Relaxed surfaces of ScGe (Cmcm)

Miller indices refer to the conventional cell with roughly a = 4.0 Å, b = 10.1 Å, c = 3.8 Å. A slab's termination, or an adsorbate's site, needn't be the most stable one. Unless it was free, the lattice is the bulk crystal's, which may come from another functional.

A (061) slab (14 Ge and 14 Sc atoms), relaxed in r2SCAN:
28
Lattice="4.0126 0 0 2.0063 12.3762 0 0 0 24.9957" pbc="T T F"
Ge 4.012 0.91 7.501
Sc 4.012 11.428 7.871
Sc 2.006 5.089 8.114
Ge 4.012 3.367 8.166
Ge 2.005 9.772 8.83
Sc 2.006 1.868 9.435
Sc 4.012 7.886 9.39
Ge 2.006 12.269 9.853
Ge 2.005 6.345 10.515
Sc 4.012 4.411 10.83
Sc 4.012 10.691 11.064
Ge 2.006 8.811 11.411
Ge 2.006 2.892 12.048
Sc 4.013 0.95 12.408
Sc 4.013 7.268 12.588
Ge 2.007 5.325 12.948
Ge 4.012 11.783 13.585
Sc 2.006 9.902 13.931
Sc 4.013 3.806 14.166
Ge 2.007 1.873 14.48
Ge 4.013 8.324 15.143
Sc 4.013 0.332 15.606
Sc 2.007 6.35 15.561
Ge 4.013 10.821 16.165
Ge 4.013 4.85 16.83
Sc 2.007 3.128 16.882
Sc 2.007 9.165 17.125
Ge 4.013 7.308 17.494

A (170) slab (16 Ge and 16 Sc atoms), relaxed in r2SCAN:
32
Lattice="3.7675 0 0 0 14.9218 0 0 0 26.0955" pbc="T T F"
Ge 0.942 13.386 7.495
Sc 2.826 0.571 7.85
Ge 0.942 2.38 8.723
Sc 0.942 10.972 8.957
Sc 2.826 4.35 9.15
Ge 2.826 12.969 9.195
Ge 0.942 6.167 10.02
Sc 2.826 8.187 10.352
Sc 0.942 14.663 10.357
Ge 2.826 1.765 10.546
Ge 0.942 9.913 11.462
Sc 0.942 3.49 11.645
Ge 2.826 5.544 11.821
Sc 2.826 11.98 11.753
Sc 0.942 7.26 12.916
Ge 0.942 13.697 12.933
Sc 2.826 0.846 13.18
Ge 2.826 9.332 13.163
Ge 0.942 2.562 14.274
Sc 0.942 11.048 14.343
Sc 2.826 4.616 14.45
Ge 2.826 13.115 14.634
Ge 0.942 6.341 15.55
Sc 2.826 8.365 15.738
Sc 0.942 14.841 15.744
Ge 2.826 1.939 16.076
Sc 0.942 3.757 16.945
Ge 0.942 10.059 16.901
Sc 2.826 12.056 17.138
Ge 2.826 5.727 17.373
Sc 0.942 7.535 18.245
Ge 2.826 9.642 18.6

A (221) slab (14 Ge and 14 Sc atoms), relaxed in r2SCAN:
28
Lattice="5.4268 0 0 1.4834 8.4069 0 0 0 26.5195" pbc="T T F"
Sc 1.245 0.351 7.683
Ge 3.988 0.118 8.13
Ge 1.462 6.416 8.076
Sc 4.107 6.204 9.115
Sc 1.255 4.024 9.298
Ge 5.542 1.563 9.79
Ge 3.885 3.54 9.858
Sc 2.661 1.088 10.675
Sc 1.304 7.379 10.783
Ge 5.487 4.954 11.525
Ge 3.855 6.948 11.741
Sc 5.216 2.337 12.424
Sc 2.669 4.483 12.352
Ge 5.53 8.316 13.153
Ge 2.356 1.884 13.366
Sc 2.671 7.863 14.096
Sc 5.218 5.717 14.168
Ge 4.031 3.252 14.779
Ge 2.4 5.247 14.995
Sc 1.156 2.821 15.737
Sc 3.742 0.705 15.845
Ge 0.861 0.23 16.73
Ge 4.002 6.661 16.662
Sc 1.205 6.176 17.221
Sc 3.78 3.996 17.405
Ge 2.415 1.676 18.389
Ge 0.998 3.784 18.444
Sc 5.158 1.442 18.836

A (113) slab (18 Ge and 18 Sc atoms), relaxed in r2SCAN:
36
Lattice="5.4268 0 0 -0.9765 11.8024 0 0 0 25.9925" pbc="T T F"
Ge 4.425 10.547 7.381
Sc 1.758 9.698 7.787
Ge 2.815 7.125 8.472
Sc 1.232 0.885 8.804
Ge 3.943 0.149 8.867
Sc 0.189 6.179 9.001
Ge 1.347 3.574 9.599
Sc 4.24 9.289 9.898
Sc 4.064 2.592 10.223
Ge 1.431 8.341 10.173
Sc 2.731 5.751 10.997
Ge 0.063 0.001 11.088
Ge -0.109 4.765 11.334
Sc 1.689 10.881 11.378
Sc 1.252 2.242 12.239
Ge 3.092 8.273 12.223
Sc 0.227 7.322 12.509
Ge 3.786 1.269 12.621
Ge 1.641 4.744 13.372
Sc 4.224 10.493 13.483
Sc 4.175 3.771 13.754
Ge 1.358 9.542 13.77
Sc 2.761 6.935 14.614
Ge 0.109 1.248 14.659
Ge -0.063 6.013 14.905
Sc 2.696 0.262 14.995
Sc 1.363 3.421 15.77
Ge 3.019 9.474 15.82
Sc 0.211 8.527 16.095
Ge 4.08 2.439 16.393
Sc 4.261 11.636 16.992
Ge 1.484 5.865 17.126
Sc 4.194 5.128 17.189
Ge 1.635 10.691 17.521
Sc 2.692 8.118 18.206
Ge 0.025 7.269 18.611
